Relaxed structures from a DFT study of an O vacancy holding one H in amorphous In-Ga-Zn oxide (In:Ga:Zn = 5:1:3)

They can include metastable forms and reference structures, such as a clean host or a free molecule. Learned potentials proposed many of the starting structures, and made any amorphous part.

A periodic cell (Ga8HIn40O95Zn24, charge +1), relaxed in r2SCAN:
168
Lattice="12.9703 0 0 0 12.9703 0 0 0 12.9703" pbc="T T T"
Zn 0.108 6.401 0.05
Ga 5.077 8.309 0.071
O 7.707 1.308 0.236
In 3.617 5.076 0.172
O 3.368 2.884 0.304
O 10.78 3.342 0.302
O 3.807 9.615 0.412
O 12.804 12.056 0.568
O 5.27 12.391 0.639
In 6.149 2.936 0.806
Zn 0.868 0.658 0.93
O 9.214 11.418 0.927
O 1.085 7.815 0.99
In 9.253 2.194 1.245
O 9.664 8.085 1.206
In 7.328 12.363 1.188
O 5.414 4.961 1.422
O 0.732 2.585 1.5
In 7.248 6.027 1.58
O 6.059 7.812 1.569
O 12.246 5.703 1.668
In 11.096 12.186 1.67
Zn 12.142 3.715 1.85
O 9.293 5.503 1.827
In 12.777 9.387 1.787
O 2.497 0.425 2.227
O 10.617 1.085 2.162
O 2.885 4.969 2.228
Zn 3.158 9.389 2.268
In 9.16 9.771 2.281
O 1.508 10.353 2.339
O 5.073 1.96 2.392
In 2.828 2.702 2.358
O 7.753 3.128 2.353
In 4.435 12.59 2.483
In 1.214 6.392 2.689
O 7.276 10.572 2.739
In 10.592 6.923 2.794
O 11.143 10.458 2.839
O 7.832 0.301 3.066
O 2.976 7.583 3.102
In 4.645 5.955 3.23
Zn 5.931 9.18 3.177
O 12.456 7.888 3.332
O 4.405 10.532 3.309
O 11.082 3.439 3.527
In 1.419 12.016 3.465
O 12.521 12.85 3.574
In 8.949 4.407 3.705
O 7.05 5.659 3.688
In 6.698 1.899 3.842
O 9.135 8.308 3.756
Zn 11.386 1.56 3.896
O 0.804 4.839 4.041
O 5.313 12.946 4.35
O 2.748 2.666 4.449
O 5.334 7.745 4.429
In 7.725 11.828 4.548
O 10.215 5.849 4.64
Zn 11.958 4.777 4.681
O 8.297 2.965 5.005
Ga 2.209 4.326 5.111
O 3.728 5.439 5.11
Ga 12.764 8.498 5.098
O 0.273 10.298 5.073
In 11.597 11.688 5.09
O 2.666 12.304 5.098
Zn 6.996 6.942 5.174
In 3.211 7.798 5.171
Ga 9.498 8.985 5.391
O 9.637 10.867 5.378
In 4.661 11.125 5.442
In 3.857 1.203 5.489
O 10.913 0.768 5.617
O 1.129 7.374 5.586
O 6.644 10.361 5.556
O 5.727 2.289 5.716
O 11.125 8.354 6.012
O 3.185 9.741 6.075
O 8.146 0.097 6.254
Zn 9.373 1.897 6.297
Zn 7.007 3.772 6.303
O 8.156 8.086 6.387
O 12.156 5.334 6.508
In 1.62 11.211 6.586
O 6.505 5.589 6.656
O 1.706 4.341 6.914
In 10.485 6.489 6.887
O 12.737 12.057 6.994
O 5.128 12.449 7.085
O 3.301 7.154 7.175
Ga 7.12 9.527 7.169
In 6.558 0.981 7.301
O 2.941 1.107 7.285
In 4.497 5.536 7.34
Zn 9.282 11.915 7.301
Zn 11.878 0.946 7.401
O 7.869 2.569 7.591
In 1.218 6.426 7.581
O 10.668 2.65 7.742
In 12.455 3.751 7.825
Zn 2.497 2.817 7.954
O 9.198 5.331 8.015
O 5.549 9.354 8.017
O 4.303 3.677 8.109
In 3.369 9.034 8.113
O 8.553 10.329 8.075
O 0.475 1.972 8.204
O 1.15 8.514 8.248
O 2.741 11.21 8.388
O 10.614 12.654 8.498
In 7.354 6.123 8.57
Zn 12.242 11.46 8.749
In 3.967 0.043 8.781
O 10.967 7.517 8.808
O 12.757 5.363 9.044
In 9.058 3.387 9.097
O 5.352 6.644 9.147
O 5.867 1.114 9.32
In 9.66 9.064 9.308
O 2.3 5.924 9.529
O 7.816 7.946 9.472
O 7.117 4.296 9.777
Zn 5.64 8.621 9.802
O 11.588 9.998 9.83
In 5.109 3.144 9.912
In 12.941 8.379 9.895
O 3.122 1.741 9.969
Zn 11.023 6 10.054
Ga 10.346 0.425 10.191
In 0.882 1.303 10.201
O 8.867 1.505 10.228
O 3.648 9.038 10.164
O 0.613 12.069 10.154
Zn 3.889 6.44 10.439
In 2.431 10.808 10.454
O 11.802 1.374 10.644
Ga 0.967 5.233 10.581
O 10.242 4.284 10.652
O 0.485 3.42 10.936
O 4 12.132 10.963
In 7.125 0.866 11.118
O 12.747 6.729 11.171
O 4.702 4.743 11.295
Zn 11.558 3.059 11.421
Zn 6.59 5.204 11.413
Zn 7.712 8.007 11.42
O 9.183 9.292 11.431
O 1.086 9.564 11.414
O 10.477 12.081 11.449
O 10.011 6.762 11.71
O 6.069 9.168 11.715
In 12.367 11.122 11.689
O 5.564 2.107 11.828
O 7.166 11.879 11.803
Zn 8.921 11.132 11.917
In 3.696 1.089 12.006
H 6.993 6.725 12.123
Zn 5.318 11.053 12.067
O 1.635 1.027 12.176
O 1.607 5.178 12.444
O 3.819 7.094 12.377
Ga 10.375 8.355 12.53
Zn 2.31 8.502 12.566
Zn 1.393 3.147 12.674
In 9.63 4.992 12.668
O 7.609 4.448 12.889
O 11.741 9.476 12.918

A periodic cell (Ga8HIn40O95Zn24, charge +1), relaxed in HSE06:
168
Lattice="12.9703 0 0 0 12.9703 0 0 0 12.9703" pbc="T T T"
Zn 0.125 6.394 0.032
Ga 5.048 8.325 0.082
O 7.715 1.263 0.249
In 3.632 5.081 0.164
O 3.369 2.901 0.28
O 10.758 3.345 0.297
O 3.752 9.571 0.457
O 12.794 12.097 0.545
O 5.416 12.233 0.715
In 6.168 2.931 0.801
Zn 0.896 0.669 0.892
O 9.208 11.388 0.927
O 1.072 7.809 0.997
In 9.257 2.195 1.218
O 9.7 8.091 1.227
In 7.394 12.358 1.29
O 5.412 4.967 1.433
O 0.744 2.59 1.485
In 7.23 6.034 1.602
O 6.069 7.826 1.552
O 12.255 5.696 1.655
In 11.106 12.165 1.654
Zn 12.143 3.713 1.841
O 9.267 5.513 1.819
In 12.77 9.361 1.818
O 2.513 0.414 2.205
O 10.522 1.014 2.177
O 2.887 4.979 2.206
In 2.837 2.71 2.322
O 7.766 3.095 2.349
Zn 3.119 9.391 2.304
In 9.186 9.751 2.308
O 5.088 1.957 2.354
O 1.468 10.363 2.377
In 4.437 12.563 2.447
In 1.204 6.382 2.678
In 10.591 6.902 2.799
O 7.339 10.549 2.817
O 11.147 10.454 2.823
O 2.934 7.577 3.135
O 7.796 0.275 3.162
In 4.612 5.958 3.23
Zn 5.928 9.189 3.17
O 12.452 7.864 3.35
O 4.402 10.529 3.317
In 1.409 12.052 3.448
O 11.071 3.402 3.492
O 12.501 12.827 3.581
In 8.94 4.395 3.693
O 7.057 5.645 3.689
In 6.682 1.9 3.838
O 9.172 8.29 3.77
Zn 11.336 1.524 3.883
O 0.806 4.852 4.039
O 5.205 0.007 4.33
O 2.748 2.693 4.4
O 5.313 7.727 4.401
O 10.221 5.812 4.607
In 7.779 11.791 4.612
Zn 11.95 4.733 4.654
O 8.29 2.966 5.001
Ga 2.206 4.337 5.106
O 3.725 5.444 5.107
Ga 12.75 8.456 5.122
O 0.226 10.254 5.116
In 11.6 11.678 5.11
O 2.605 12.304 5.105
Zn 6.97 6.933 5.17
In 3.2 7.801 5.184
In 3.824 1.231 5.438
Ga 9.496 8.95 5.414
O 9.655 10.834 5.397
In 4.636 11.161 5.431
O 10.892 0.749 5.619
O 1.126 7.36 5.635
O 6.609 10.402 5.591
O 5.722 2.284 5.696
O 11.109 8.289 6.029
O 3.186 9.75 6.075
O 8.139 0.081 6.306
Zn 9.351 1.894 6.309
Zn 7.003 3.772 6.297
O 8.108 8.105 6.373
O 12.126 5.243 6.487
In 1.591 11.185 6.57
O 6.5 5.593 6.665
O 1.738 4.35 6.914
In 10.522 6.438 6.907
O 12.722 12.037 7
O 5.119 12.452 7.091
O 2.968 1.175 7.24
O 3.332 7.178 7.179
Ga 7.105 9.54 7.176
In 6.53 0.991 7.287
In 4.509 5.56 7.34
Zn 11.856 0.937 7.393
Zn 9.27 11.906 7.359
O 7.84 2.573 7.605
In 1.265 6.417 7.605
O 10.652 2.655 7.752
In 12.454 3.732 7.838
Zn 2.546 2.856 7.988
O 9.175 5.326 7.978
O 5.546 9.355 8.032
O 4.352 3.72 8.131
In 3.372 9.066 8.109
O 8.564 10.294 8.084
O 0.444 1.956 8.191
O 1.179 8.493 8.268
O 2.707 11.245 8.375
O 10.61 12.662 8.524
In 7.365 6.146 8.559
In 3.934 0.077 8.732
O 10.964 7.5 8.812
Zn 12.231 11.472 8.77
O 12.78 5.368 9.012
In 9.064 3.397 9.082
O 5.371 6.648 9.161
O 5.841 1.154 9.307
In 9.666 9.037 9.319
O 2.336 5.872 9.508
O 7.837 7.928 9.497
O 7.154 4.335 9.787
Zn 5.606 8.624 9.809
O 11.587 9.981 9.829
O 3.043 1.745 9.89
In 5.242 3.196 9.878
In 12.961 8.403 9.893
Zn 11.068 6.012 10.085
O 3.638 9.106 10.148
Ga 10.334 0.434 10.212
In 0.836 1.311 10.182
O 8.864 1.528 10.241
O 0.597 12.081 10.169
Zn 3.911 6.387 10.439
In 2.432 10.852 10.447
O 10.222 4.31 10.646
Ga 0.986 5.234 10.56
O 11.782 1.389 10.659
O 0.458 3.444 10.922
O 3.983 12.188 10.974
In 7.127 0.868 11.109
O 12.824 6.745 11.139
O 4.745 4.725 11.303
Zn 11.534 3.083 11.405
Zn 6.617 5.232 11.437
Zn 7.682 8.073 11.434
O 9.205 9.281 11.444
O 1.094 9.596 11.398
O 10.486 12.074 11.446
O 7.184 11.872 11.623
O 6.037 9.175 11.721
In 12.369 11.119 11.695
O 5.574 2.105 11.819
O 10.152 6.744 11.779
In 3.659 1.196 11.881
Zn 8.915 11.138 11.91
Zn 5.384 11.112 12.002
O 1.627 1.079 12.138
H 7.087 6.733 12.176
O 1.633 5.176 12.422
O 3.831 7.086 12.356
Ga 10.396 8.369 12.554
Zn 2.29 8.512 12.567
Zn 1.381 3.17 12.658
In 9.617 5.002 12.678
O 7.612 4.429 12.9
O 11.763 9.49 12.938

A periodic cell (Ga8HIn40O95Zn24, charge -1), relaxed in r2SCAN:
168
Lattice="12.9703 0 0 0 12.9703 0 0 0 12.9703" pbc="T T T"
Zn 12.896 6.362 0.027
In 3.734 5.062 0.122
Ga 4.71 8.327 0.064
O 7.753 0.913 0.211
O 3.401 2.916 0.274
O 10.922 3.373 0.301
O 3.39 9.557 0.305
O 12.673 12.281 0.539
O 5.897 5.034 0.742
O 5.459 12.052 0.665
In 6.298 2.881 0.757
Zn 0.796 0.762 0.941
In 9.277 2.143 0.887
O 9.05 11.001 0.897
O 0.873 7.807 1.04
O 10.493 8.242 1.434
In 7.398 12.186 1.42
In 10.87 11.992 1.477
O 0.827 2.632 1.551
In 7.216 6.54 1.641
O 5.326 7.762 1.747
O 9.22 5.561 1.801
O 12.261 5.631 1.766
Zn 12.19 3.669 1.874
In 8.557 9.104 1.911
In 12.532 9.349 1.934
O 10.469 0.938 2.026
O 2.544 0.446 2.134
O 3.201 4.995 2.21
Zn 2.9 9.37 2.192
O 5.141 1.947 2.287
In 2.944 2.714 2.341
O 7.843 2.926 2.293
O 1.295 10.374 2.382
In 4.427 12.536 2.358
In 1.142 6.421 2.702
In 10.67 6.805 2.918
O 7.186 10.454 2.865
O 11.202 10.673 3.03
O 7.878 0.182 3.212
O 2.8 7.638 3.218
Zn 5.671 9.234 3.211
In 4.607 6.183 3.276
O 4.187 10.551 3.262
In 1.429 12.091 3.4
O 11.067 3.375 3.494
In 8.957 4.276 3.533
O 12.483 7.819 3.51
O 6.788 5.763 3.589
O 9.14 8.215 3.742
O 12.672 0.092 3.762
Zn 11.269 1.462 3.764
In 6.709 1.81 3.817
O 0.833 4.826 4.039
O 5.209 0.007 4.241
O 2.818 2.728 4.425
O 5.241 7.876 4.593
In 7.846 11.69 4.629
Zn 11.97 4.63 4.71
O 10.136 5.696 4.66
O 8.251 3 4.969
In 11.604 11.686 4.963
Ga 2.228 4.353 5.141
O 2.619 12.334 5.098
O 3.704 5.516 5.166
Zn 6.934 6.976 5.181
Ga 12.753 8.451 5.247
O 0.231 10.231 5.228
In 3.112 7.865 5.268
Ga 9.49 8.964 5.342
In 4.595 11.183 5.374
In 3.833 1.211 5.483
O 9.657 10.82 5.493
O 10.796 0.782 5.575
O 6.562 10.421 5.625
O 5.733 2.269 5.667
O 1.093 7.31 5.756
O 11.058 8.261 6.055
O 3.161 9.81 6.128
O 8.132 0.057 6.311
Zn 9.331 1.919 6.279
Zn 6.955 3.778 6.261
O 8.115 8.122 6.367
O 12.083 5.235 6.523
In 1.57 11.267 6.596
O 6.571 5.615 6.67
In 10.416 6.406 6.818
O 1.709 4.371 6.944
O 12.687 12.138 6.96
O 5.023 12.556 6.988
Ga 7.099 9.553 7.181
In 6.55 0.984 7.272
Zn 11.817 0.995 7.323
O 2.872 1.215 7.264
In 4.534 5.59 7.291
O 3.348 7.231 7.261
Zn 9.304 11.903 7.359
O 7.847 2.602 7.568
In 1.317 6.448 7.713
O 10.634 2.707 7.773
Zn 2.574 2.932 8.002
O 4.444 3.694 8.008
In 12.446 3.799 7.953
O 5.568 9.406 8.09
O 8.521 10.327 8.125
O 0.397 1.993 8.194
O 9.244 5.417 8.173
In 3.409 9.142 8.166
O 1.219 8.554 8.307
O 2.711 11.296 8.412
O 10.587 12.723 8.536
In 3.908 0.12 8.727
In 7.344 6.123 8.667
Zn 12.215 11.543 8.713
O 10.976 7.577 8.915
In 9.031 3.36 9.132
O 12.767 5.484 9.149
O 5.364 6.681 9.105
O 5.838 1.114 9.271
In 9.601 9.075 9.371
O 2.438 5.657 9.457
O 7.77 7.951 9.627
In 5.232 3.153 9.83
O 7.152 4.291 9.812
In 12.87 8.511 9.849
O 11.494 10.114 9.79
O 3.092 1.846 9.902
Zn 5.682 8.62 9.851
Zn 10.95 5.975 9.952
O 0.596 12.192 10.09
Ga 10.303 0.441 10.242
In 0.828 1.375 10.169
O 8.814 1.499 10.232
O 3.743 9.21 10.209
Zn 3.978 6.312 10.388
In 2.462 10.902 10.512
O 11.754 1.4 10.719
O 10.233 4.343 10.653
Ga 1.085 5.311 10.65
O 0.487 3.489 10.891
O 4.014 12.24 10.984
In 7.105 0.725 11.1
O 4.783 4.668 11.224
O 0.524 7.076 11.223
O 0.999 9.763 11.323
O 7.158 11.646 11.254
Zn 11.588 3.136 11.413
O 10.368 12.116 11.544
Zn 7.667 7.955 11.634
O 9.277 9.079 11.564
Zn 6.724 4.898 11.693
In 12.395 11.32 11.661
O 5.611 2.033 11.814
In 3.652 1.224 11.906
H 7.747 6.323 11.935
O 6.023 9.002 11.887
Zn 5.414 11.042 11.91
Zn 8.85 11.009 11.868
O 10.89 6.631 12.03
O 1.599 1.112 12.15
O 3.675 7.021 12.23
Zn 1.928 8.347 12.4
O 8.079 3.664 12.605
O 1.597 5.13 12.553
Ga 10.666 8.387 12.59
Zn 1.387 3.174 12.681
In 9.683 5.025 12.719
O 11.786 9.776 12.911

A periodic cell (Ga8HIn40O95Zn24, charge -1), relaxed in HSE06:
168
Lattice="12.9703 0 0 0 12.9703 0 0 0 12.9703" pbc="T T T"
Zn 12.892 6.362 0.032
In 3.756 5.063 0.113
Ga 4.702 8.325 0.065
O 7.765 0.873 0.202
O 3.42 2.924 0.259
O 10.904 3.362 0.29
O 3.359 9.519 0.326
O 12.673 12.291 0.523
In 6.313 2.886 0.747
O 5.929 5.03 0.709
O 5.498 11.996 0.708
In 9.28 2.108 0.846
Zn 0.833 0.758 0.899
O 9.041 10.982 0.912
O 0.847 7.81 1.059
In 10.876 11.962 1.444
O 0.849 2.629 1.534
O 10.49 8.256 1.452
In 7.42 12.178 1.455
In 7.199 6.533 1.662
O 5.307 7.77 1.75
Zn 12.202 3.654 1.831
O 9.208 5.535 1.806
O 12.261 5.619 1.789
In 8.546 9.081 1.934
O 10.425 0.885 2.01
In 12.524 9.347 1.966
O 2.556 0.44 2.126
O 3.246 4.992 2.191
Zn 2.88 9.373 2.212
O 5.159 1.969 2.268
In 2.964 2.738 2.321
O 7.866 2.887 2.272
In 4.425 12.526 2.343
O 1.274 10.371 2.448
In 1.111 6.443 2.716
In 10.656 6.795 2.896
O 7.214 10.437 2.904
O 11.219 10.694 3.024
O 2.766 7.633 3.248
Zn 5.659 9.245 3.206
O 7.828 0.164 3.252
In 4.575 6.215 3.283
O 4.18 10.565 3.266
In 1.436 12.119 3.392
O 11.094 3.317 3.457
In 9.038 4.182 3.48
O 12.46 7.802 3.535
O 6.699 5.795 3.577
Zn 11.247 1.399 3.743
O 12.684 0.074 3.808
In 6.694 1.818 3.803
O 9.167 8.2 3.753
O 0.877 4.835 4.026
O 5.144 0.032 4.225
O 2.837 2.751 4.398
Zn 12.024 4.561 4.649
O 10.142 5.636 4.595
O 5.195 7.91 4.606
In 7.861 11.675 4.658
O 8.252 3.004 4.948
In 11.607 11.661 4.972
Ga 2.251 4.365 5.148
O 2.587 12.33 5.11
O 3.711 5.536 5.183
Zn 6.878 6.988 5.173
In 3.09 7.874 5.29
Ga 12.715 8.399 5.288
O 0.167 10.175 5.3
Ga 9.477 8.937 5.364
In 4.57 11.207 5.37
In 3.818 1.228 5.456
O 9.662 10.792 5.496
O 10.773 0.76 5.57
O 5.739 2.264 5.648
O 6.534 10.472 5.653
O 1.082 7.296 5.802
O 11.014 8.163 6.08
O 3.151 9.821 6.137
Zn 6.953 3.779 6.242
O 8.122 0.042 6.34
Zn 9.315 1.909 6.281
O 8.058 8.145 6.34
O 12.047 5.122 6.465
In 1.544 11.244 6.585
O 6.587 5.623 6.676
In 10.375 6.261 6.671
O 1.725 4.387 6.946
O 12.683 12.129 6.961
O 5.003 12.58 6.979
O 2.896 1.29 7.235
Ga 7.086 9.571 7.183
In 6.535 0.99 7.256
Zn 11.801 0.989 7.311
In 4.561 5.63 7.286
O 3.365 7.254 7.277
Zn 9.298 11.892 7.386
O 7.833 2.607 7.565
O 10.62 2.722 7.777
In 1.354 6.46 7.752
In 12.457 3.785 7.947
Zn 2.628 2.989 8.022
O 4.487 3.749 8.024
O 5.567 9.414 8.101
O 8.534 10.298 8.127
O 0.365 1.977 8.194
O 9.265 5.454 8.156
In 3.412 9.171 8.174
O 1.245 8.551 8.346
O 2.688 11.334 8.402
O 10.58 12.732 8.548
In 3.878 0.156 8.689
In 7.365 6.146 8.663
Zn 12.224 11.576 8.73
In 9.038 3.358 9.12
O 12.783 5.48 9.109
O 5.386 6.689 9.109
O 11.026 7.632 9.05
O 5.825 1.135 9.254
In 9.616 9.079 9.396
O 2.444 5.643 9.468
O 7.791 7.946 9.642
In 5.313 3.174 9.804
O 7.192 4.319 9.802
O 11.507 10.154 9.812
O 3.061 1.847 9.866
Zn 10.961 5.972 9.931
In 12.871 8.534 9.862
Zn 5.679 8.631 9.858
O 0.595 12.213 10.116
In 0.808 1.39 10.164
O 8.808 1.502 10.23
O 3.75 9.276 10.203
Ga 10.3 0.446 10.253
Zn 4.001 6.273 10.382
In 2.453 10.937 10.499
O 10.221 4.361 10.643
O 11.744 1.413 10.72
Ga 1.083 5.325 10.652
O 0.472 3.512 10.889
O 3.996 12.268 11.001
In 7.109 0.722 11.094
O 4.809 4.639 11.213
O 0.529 7.083 11.221
O 7.159 11.653 11.223
O 1.006 9.786 11.318
Zn 11.574 3.154 11.395
Zn 7.67 7.973 11.646
O 9.287 9.088 11.58
O 10.365 12.13 11.563
Zn 6.746 4.902 11.698
In 12.387 11.307 11.661
In 3.656 1.271 11.848
O 5.63 2.026 11.806
O 6.013 9.002 11.893
Zn 8.843 11.02 11.885
Zn 5.419 11.069 11.901
H 7.805 6.32 11.958
O 1.615 1.153 12.123
O 10.903 6.62 12.094
O 3.708 7.004 12.215
Zn 1.909 8.355 12.405
O 1.612 5.139 12.546
O 8.092 3.64 12.601
Ga 10.665 8.387 12.61
Zn 1.406 3.19 12.667
In 9.672 5.021 12.721
O 11.79 9.776 12.934

A periodic cell (Ga8HIn40O95Zn24, charge +1), relaxed in r2SCAN:
168
Lattice="12.9703 0 0 0 12.9703 0 0 0 12.9703" pbc="T T T"
Ga 4.797 8.268 0.032
In 3.689 4.99 0.085
O 7.696 1.235 0.197
O 3.513 2.803 0.334
O 10.688 3.419 0.286
O 3.549 9.576 0.285
O 12.749 12.282 0.494
O 5.877 4.863 0.614
In 6.03 2.749 0.75
O 5.388 12.252 0.691
Zn 0.865 0.743 0.949
O 9.223 11.272 0.911
O 0.967 7.775 0.99
In 9.264 2.127 1.196
H 7.968 8.222 1.201
In 7.403 12.27 1.224
O 10.567 8.164 1.377
O 0.796 2.627 1.538
In 7.271 6.405 1.465
In 11.096 12.082 1.646
O 12.277 5.62 1.692
O 5.492 7.654 1.672
O 9.249 5.579 1.806
Zn 12.154 3.676 1.87
In 12.606 9.268 1.861
O 10.659 1.032 2.072
O 2.517 0.402 2.183
O 7.736 3.118 2.207
O 3.19 4.972 2.174
Zn 2.976 9.365 2.159
In 9.109 9.53 2.177
In 2.899 2.666 2.348
O 1.331 10.329 2.326
O 5.088 1.889 2.417
In 4.432 12.532 2.453
In 1.211 6.386 2.641
O 7.288 10.503 2.792
In 10.731 6.774 2.917
O 11.056 10.48 2.967
O 7.911 0.267 3.065
Zn 5.831 9.218 3.143
In 4.666 6.191 3.154
O 2.878 7.623 3.163
O 4.291 10.493 3.239
In 1.415 12.003 3.412
O 11.066 3.395 3.503
O 6.904 5.761 3.539
O 12.552 7.786 3.47
In 8.828 4.433 3.59
O 12.531 12.843 3.591
Zn 11.354 1.508 3.844
In 6.729 1.842 3.809
O 9.197 8.183 3.755
O 0.81 4.808 3.982
O 5.357 12.878 4.296
O 2.78 2.639 4.418
O 5.317 7.857 4.504
In 7.758 11.766 4.544
Zn 11.968 4.615 4.742
O 10.182 5.71 4.698
O 8.241 3.011 4.943
Ga 2.236 4.316 5
O 3.748 5.458 4.966
In 11.59 11.625 5.034
O 2.684 12.265 5.032
Zn 6.933 6.957 5.194
In 3.216 7.808 5.232
Ga 12.828 8.437 5.201
O 0.279 10.237 5.166
Ga 9.519 8.934 5.367
O 9.637 10.814 5.441
In 4.656 11.09 5.374
In 3.868 1.145 5.475
O 10.86 0.789 5.584
O 5.721 2.264 5.65
O 6.633 10.381 5.63
O 1.184 7.298 5.701
O 11.132 8.272 6.028
O 3.21 9.743 6.118
O 8.142 0.092 6.222
Zn 9.335 1.91 6.264
Zn 6.961 3.773 6.291
O 8.155 8.072 6.374
O 12.182 5.201 6.568
In 1.641 11.252 6.581
O 6.443 5.596 6.724
O 2.037 4.436 6.845
In 10.494 6.421 6.861
O 12.754 12.133 6.925
In 4.324 5.243 7.028
O 5.044 12.505 6.979
In 6.547 0.958 7.249
O 2.804 1.054 7.204
O 3.52 7.106 7.242
Ga 7.146 9.508 7.203
Zn 11.879 0.994 7.303
Zn 9.287 11.903 7.278
O 7.834 2.575 7.549
In 1.328 6.388 7.637
O 10.579 2.654 7.805
Zn 2.479 2.789 7.906
O 4.436 3.469 7.971
O 0.441 2.088 8.148
In 12.278 3.792 8.098
O 9.211 5.37 8.104
In 3.445 9.038 8.139
O 5.63 9.22 8.125
O 8.54 10.354 8.119
O 1.285 8.473 8.243
O 2.761 11.213 8.393
O 10.611 12.71 8.433
In 7.318 6.146 8.648
In 3.913 0.06 8.703
Zn 12.249 11.548 8.684
O 11.043 7.545 8.823
In 8.962 3.377 9.128
O 12.745 5.484 9.176
O 5.857 1.016 9.26
In 9.715 9.101 9.305
O 2.415 5.607 9.376
O 8.004 7.914 9.536
O 11.597 10.068 9.724
In 5.204 3.076 9.826
O 7.095 4.245 9.847
In 12.96 8.463 9.81
O 3.06 1.719 9.872
Zn 10.922 6 9.944
O 5.712 6.702 9.94
Zn 5.658 8.686 9.976
Ga 10.305 0.454 10.125
O 0.624 12.205 10.059
In 0.821 1.384 10.152
O 8.801 1.497 10.211
O 3.69 9.105 10.198
Zn 3.873 6.321 10.33
In 2.481 10.86 10.478
O 11.723 1.468 10.579
Ga 1.089 5.267 10.617
O 10.143 4.384 10.689
O 0.398 3.485 10.889
O 4.036 12.16 11.008
In 7.105 0.709 11.072
O 4.523 4.552 11.14
O 0.679 7.068 11.181
O 1.024 9.75 11.321
Zn 11.479 3.116 11.439
Zn 6.361 5.295 11.434
O 10.442 12.097 11.363
Zn 7.753 7.995 11.498
O 9.354 9.138 11.522
In 12.426 11.313 11.629
O 5.578 1.988 11.744
O 7.208 11.731 11.725
In 3.637 1.131 11.89
O 11.056 6.705 11.941
O 6.1 9.056 11.918
Zn 8.99 11.023 11.902
O 1.586 1.163 12.145
Zn 5.342 11.013 12.099
O 7.898 6.219 12.31
O 3.7 6.986 12.261
Zn 2.028 8.325 12.341
O 1.601 5.06 12.523
Ga 10.714 8.423 12.54
Zn 1.345 3.138 12.661
In 9.752 5.241 12.701
Zn 12.961 6.369 12.94
O 11.815 9.805 12.913
